Relaxed structures: Cmcm YSi(010) on Pm-3m SrMg(110)

3 cells of YSi(010) on 2 of SrMg(110), with [100] along [001]; the film is strained by +2.7% and −2.3% in the plane and +0.3% along its normal. The learned potential PET-MAD placed the film on the substrate, for up to three pairs of terminations. DFT then relaxed up to 6 Å on each side of the interface, with the rest of the substrate held and the rest of the film rigid, and the same atoms of each slab alone.

The interface (8 Mg, 18 Si, 8 Sr and 18 Y atoms), relaxed in r2SCAN+rVV10:
52
Lattice="4.1791 0 0 0 11.8202 0 0 0 38.4" pbc="T T F"
Sr 0 2.946 6.603
Sr 0 8.857 6.603
Mg 2.089 5.902 6.809
Mg 2.089 11.812 6.809
Mg 2.092 2.956 9.502
Mg 2.092 8.866 9.502
Sr 0 -0.001 9.609
Sr 0 5.909 9.609
Sr 4.166 8.869 12.253
Mg 2.082 6.042 12.6
Mg 2.082 11.7 12.603
Sr 0.039 2.965 12.7
Mg 2.044 8.91 14.913
Sr 4.114 6.371 15.587
Sr 4.114 11.442 15.593
Mg 3.92 3 16.445
Y 1.92 8.913 18.298
Y 1.916 1.054 18.412
Y 1.916 4.954 18.413
Si 4.008 6.935 19.038
Si 4.008 10.892 19.038
Si 4.003 3.004 19.154
Si 4.007 8.914 20.599
Si 4.005 1.011 20.672
Si 4.005 4.997 20.672
Y 1.915 3.004 21.346
Y 1.917 6.964 21.331
Y 1.917 10.865 21.331
Y 4.006 1.035 23.65
Y 4.006 4.976 23.65
Y 4.006 8.916 23.65
Si 1.917 3.004 24.337
Si 1.917 6.944 24.337
Si 1.917 10.884 24.337
Si 1.917 1.035 25.926
Si 1.917 4.975 25.926
Si 1.917 8.915 25.926
Y 4.006 3.005 26.615
Y 4.006 6.945 26.615
Y 4.006 10.885 26.615
Y 1.918 1.035 28.908
Y 1.918 4.975 28.908
Y 1.918 8.915 28.908
Si 4.006 3.006 29.624
Si 4.006 6.946 29.624
Si 4.006 10.886 29.624
Si 4.006 1.036 31.184
Si 4.006 4.976 31.184
Si 4.006 8.916 31.184
Y 1.917 3.009 31.804
Y 1.917 6.949 31.804
Y 1.917 10.889 31.804

The strained slab of Cmcm YSi(010) alone (18 Si and 18 Y atoms), relaxed in r2SCAN+rVV10:
36
Lattice="4.1791 0 0 0 11.8202 0 0 0 26.88" pbc="T T F"
Y 1.907 1.034 6.752
Y 1.907 4.974 6.752
Y 1.907 8.914 6.752
Si 3.996 3.004 7.343
Si 3.996 6.944 7.343
Si 3.996 10.884 7.343
Si 3.996 1.035 8.969
Si 3.996 4.975 8.969
Si 3.996 8.915 8.969
Y 1.906 3.005 9.639
Y 1.906 6.944 9.639
Y 1.906 10.884 9.639
Y 3.995 1.033 11.959
Y 3.995 4.973 11.959
Y 3.995 8.914 11.959
Si 1.906 3.002 12.646
Si 1.906 6.942 12.646
Si 1.906 10.882 12.646
Si 1.906 1.033 14.235
Si 1.906 4.973 14.235
Si 1.906 8.913 14.235
Y 3.996 3.003 14.923
Y 3.996 6.943 14.923
Y 3.996 10.883 14.923
Y 1.907 1.033 17.217
Y 1.907 4.973 17.217
Y 1.907 8.913 17.217
Si 3.995 3.004 17.933
Si 3.995 6.944 17.933
Si 3.995 10.884 17.933
Si 3.996 1.034 19.492
Si 3.996 4.974 19.492
Si 3.996 8.914 19.492
Y 1.907 3.007 20.113
Y 1.907 6.947 20.113
Y 1.907 10.887 20.113
